Relaxed structures: Fm-3m VH2(110) on P63/mmc AgAlO2(10-10)

3 cells of VH2(110) on 1 of AgAlO2(10-10), with [1-10] along [1-210]; the film is strained by −2.6% and −3.0% in the plane and +1.7% along its normal. The learned potential PET-MAD placed the film on the substrate, for up to three pairs of terminations. DFT then relaxed up to 6 Å on each side of the interface, with the rest of the substrate held and the rest of the film rigid, and the same atoms of each slab alone.

The interface (16 Ag, 16 Al, 42 H, 32 O and 21 V atoms), relaxed in r2SCAN+rVV10:
127
Lattice="2.8692 0 0 0 12.2236 0 0 0 44.8" pbc="T T F"
Ag 0.002 3.053 7.268
O 2.868 0.948 7.45
O 2.867 5.158 7.45
Al 1.434 0.211 8.286
Al 1.434 5.895 8.286
O 2.868 7.041 8.988
Ag 0.001 9.167 8.99
O 2.868 11.29 8.989
Ag 1.435 3.055 9.866
O 1.435 0.957 9.975
O 1.434 5.152 9.975
Al 0 6.134 10.739
Al 2.869 12.2 10.739
Ag 1.436 9.167 11.525
O 1.435 7.079 11.554
O 1.434 11.254 11.555
O 0 0.942 12.396
Ag 0.001 3.056 12.372
O 2.869 5.169 12.396
Al 1.435 0 13.217
Al 1.435 6.112 13.217
O 0 7.065 14.045
Ag 0 9.168 14.045
O 0 11.27 14.045
O 1.435 0.954 14.873
Ag 1.435 3.056 14.873
O 1.435 5.158 14.873
Al 0 0 15.702
Al 0 6.112 15.702
O 1.435 7.065 16.53
Ag 1.435 9.168 16.53
O 1.435 11.27 16.53
O 0 0.954 17.358
Ag 0 3.056 17.358
O 0 5.158 17.358
Al 1.435 0 18.186
Al 1.435 6.112 18.186
O 0 7.065 19.015
Ag 0 9.168 19.015
O 0 11.27 19.015
O 1.435 0.954 19.843
Ag 1.435 3.056 19.843
O 1.435 5.158 19.843
Al 0 0 20.671
Al 0 6.112 20.671
O 1.437 7.072 21.517
O 1.437 11.264 21.516
Ag 1.438 9.168 21.558
O 0.003 0.96 22.307
O 0.005 5.152 22.307
Ag 0.005 3.056 22.452
Al 1.439 0.056 23.128
Al 1.441 6.054 23.13
O 0.008 7.026 24.017
O 0.006 11.307 24.014
Ag 0.012 9.167 24.141
O 1.44 1.102 24.732
O 1.442 5.007 24.732
Al 0 0.157 25.51
Al 0.004 5.95 25.512
Ag 2.466 3.053 25.96
O 1.429 6.573 26.572
Ag 1.459 9.171 26.648
O 1.425 11.753 26.566
H 2.657 1.96 28.231
H 2.656 4.149 28.232
H 2.85 8.05 28.186
H 2.848 10.294 28.19
H 2.85 0.14 28.387
V 1.216 3.053 28.436
H 2.852 5.981 28.386
V 1.417 7.014 28.431
V 1.414 11.332 28.433
V 2.774 9.171 29.654
H 1.353 8.125 29.846
H 1.352 10.218 29.845
V 2.774 1.034 29.886
H 1.327 2.072 29.875
H 1.323 4.041 29.872
V 2.769 5.083 29.882
H 1.343 6.122 29.957
H 1.345 12.222 29.959
H 2.781 8.232 31.317
H 2.781 10.11 31.316
H 2.785 0.03 31.403
H 2.762 2.007 31.399
V 1.328 3.058 31.391
H 2.762 4.109 31.398
H 2.785 6.086 31.402
V 1.347 7.158 31.412
V 1.347 11.183 31.412
V 2.773 1.021 32.9
H 1.338 2.066 32.9
H 1.339 4.051 32.9
V 2.773 5.096 32.9
H 1.338 6.141 32.9
H 1.339 8.125 32.9
V 2.773 9.17 32.9
H 1.338 10.215 32.9
H 1.339 12.2 32.9
H 2.773 0.044 34.411
H 2.773 1.994 34.41
V 1.338 3.059 34.375
H 2.773 4.119 34.411
H 2.773 6.068 34.41
V 1.338 7.133 34.375
H 2.773 8.194 34.411
H 2.773 10.143 34.41
V 1.338 11.208 34.375
H 1.339 0.023 35.837
H 1.338 2.009 35.831
H 1.339 4.097 35.837
H 1.338 6.084 35.831
H 1.339 8.172 35.837
H 1.338 10.159 35.831
V 2.772 1.018 35.973
V 2.772 5.093 35.973
V 2.772 9.167 35.973
V 1.353 3.046 37.151
V 1.353 7.121 37.151
V 1.353 11.195 37.151
H 2.786 0.004 37.524
H 2.788 2.016 37.531
H 2.786 4.078 37.524
H 2.788 6.09 37.531
H 2.786 8.153 37.524
H 2.788 10.165 37.531

The slab of P63/mmc AgAlO2(10-10) alone (16 Ag, 16 Al and 32 O atoms), relaxed in r2SCAN+rVV10:
64
Lattice="2.8692 0 0 0 12.2236 0 0 0 33.6" pbc="T T F"
Ag 0.002 3.053 7.122
O 2.868 0.948 7.303
O 2.867 5.158 7.303
Al 1.434 0.211 8.14
Al 1.434 5.895 8.14
O 2.868 7.041 8.842
Ag 0.001 9.167 8.844
O 2.868 11.29 8.843
Ag 1.435 3.055 9.72
O 1.435 0.957 9.829
O 1.434 5.152 9.829
Al 0 6.134 10.592
Al 2.869 12.2 10.593
O 1.435 7.079 11.408
Ag 1.436 9.167 11.379
O 1.434 11.254 11.409
O 0 0.942 12.25
Ag 0.001 3.056 12.226
O 2.869 5.169 12.25
Al 1.435 0 13.071
Al 1.435 6.112 13.071
O 0 7.065 13.899
Ag 0 9.168 13.899
O 0 11.27 13.899
O 1.435 0.954 14.727
Ag 1.435 3.056 14.727
O 1.435 5.158 14.727
Al 0 0 15.556
Al 0 6.112 15.556
O 1.435 7.065 16.384
Ag 1.435 9.168 16.384
O 1.435 11.27 16.384
O 0 0.954 17.212
Ag 0 3.056 17.212
O 0 5.158 17.212
Al 1.435 0 18.04
Al 1.435 6.112 18.04
O 0 7.065 18.869
Ag 0 9.168 18.869
O 0 11.27 18.869
O 1.435 0.954 19.697
Ag 1.435 3.056 19.697
O 1.435 5.158 19.697
Al 0 0 20.525
Al 0 6.112 20.525
O 1.435 7.054 21.353
Ag 1.435 9.168 21.368
O 1.435 11.281 21.352
O 0 0.969 22.196
Ag 0 3.056 22.218
O 0 5.143 22.196
Al 1.435 0.025 23.005
Al 1.435 6.087 23.005
O 0 7.071 23.777
O 0 11.263 23.776
Ag 0.001 9.167 23.873
O 1.435 0.936 24.759
Ag 1.435 3.055 24.759
O 1.435 5.174 24.759
Al 0.001 6.327 25.454
Al 0.001 12.007 25.454
O 1.435 7.065 26.292
O 1.435 11.268 26.291
Ag 1.436 9.167 26.456

The strained slab of Fm-3m VH2(110) alone (42 H and 21 V atoms), relaxed in r2SCAN+rVV10:
63
Lattice="2.8692 0 0 0 12.2236 0 0 0 22.4" pbc="T T F"
H 0.005 0.014 6.502
H 0.003 2.028 6.498
H 0.003 4.088 6.502
H 0.006 6.102 6.5
H 0.006 8.162 6.507
H 0.005 10.177 6.504
V 1.442 3.058 6.902
V 1.445 7.131 6.907
V 1.444 11.208 6.905
V 0.023 1.023 8.099
V 0.023 5.096 8.099
V 0.022 9.172 8.101
H 1.456 2.038 8.25
H 1.456 4.08 8.248
H 1.456 0.009 8.25
H 1.456 6.109 8.253
H 1.456 8.157 8.251
H 1.456 10.186 8.252
H 0.022 0.066 9.678
H 0.022 1.981 9.678
V 1.454 3.06 9.721
H 0.022 4.14 9.678
H 0.022 6.055 9.678
V 1.455 7.135 9.721
H 0.022 8.215 9.679
H 0.022 10.13 9.679
V 1.454 11.21 9.721
V 0.016 1.023 11.222
H 1.45 2.068 11.221
H 1.452 4.052 11.222
V 0.016 5.097 11.222
H 1.45 6.142 11.221
H 1.452 8.127 11.222
V 0.016 9.172 11.222
H 1.45 10.217 11.221
H 1.452 12.201 11.222
H 0.016 0.046 12.733
H 0.017 1.996 12.733
V 1.45 3.061 12.697
H 0.016 4.121 12.733
H 0.017 6.07 12.733
V 1.45 7.135 12.697
H 0.016 8.195 12.733
H 0.017 10.145 12.733
V 1.45 11.21 12.697
H 1.452 0.025 14.159
H 1.451 2.011 14.153
H 1.452 4.099 14.159
H 1.451 6.086 14.153
H 1.452 8.174 14.159
H 1.451 10.16 14.153
V 0.015 1.02 14.295
V 0.015 5.094 14.295
V 0.015 9.169 14.295
V 1.465 3.048 15.473
V 1.465 7.123 15.473
V 1.465 11.197 15.473
H 0.029 0.005 15.846
H 0.029 4.08 15.846
H 0.029 8.155 15.846
H 0.032 2.018 15.853
H 0.032 6.092 15.853
H 0.032 10.167 15.853
